Relaxed structures: Im-3m Fe(110) on R-3c GaF3(10-14)

6 cells of Fe(110) on 1 of GaF3(10-14), with [1-1-1] along [1-210]; the film is strained by +1.5% and −2.3% in the plane and +0.4% along its normal. The learned potential PET-MAD placed the film on the substrate, for up to three pairs of terminations. DFT then relaxed up to 6 Å on each side of the interface, with the rest of the substrate held and the rest of the film rigid, and the same atoms of each slab alone.

The strained slab of Im-3m Fe(110) alone (Fe36), relaxed in r2SCAN+rVV10:
36
Lattice="4.8291 0 0 0 7.1002 0 0 0 24" pbc="T T F"
Fe 0.678 0.427 6.956
Fe 3.093 0.427 6.956
Fe 1.483 2.794 6.956
Fe 3.897 2.794 6.956
Fe 2.288 5.161 6.956
Fe 4.702 5.161 6.956
Fe 2.288 1.611 8.959
Fe 4.702 1.611 8.959
Fe 0.678 3.978 8.959
Fe 3.093 3.978 8.959
Fe 1.483 6.344 8.959
Fe 3.898 6.344 8.959
Fe 0.678 0.428 10.985
Fe 3.093 0.428 10.985
Fe 1.483 2.794 10.985
Fe 3.898 2.794 10.985
Fe 2.288 5.161 10.985
Fe 4.702 5.161 10.985
Fe 2.288 1.611 13.014
Fe 4.702 1.611 13.014
Fe 0.678 3.978 13.014
Fe 3.093 3.978 13.014
Fe 1.483 6.344 13.014
Fe 3.898 6.344 13.014
Fe 0.678 0.428 15.042
Fe 3.093 0.428 15.042
Fe 1.483 2.794 15.042
Fe 3.898 2.794 15.042
Fe 2.288 5.161 15.042
Fe 4.702 5.161 15.042
Fe 2.288 1.611 17.069
Fe 4.702 1.611 17.069
Fe 0.678 3.978 17.069
Fe 3.093 3.978 17.069
Fe 1.483 6.344 17.069
Fe 3.898 6.344 17.069
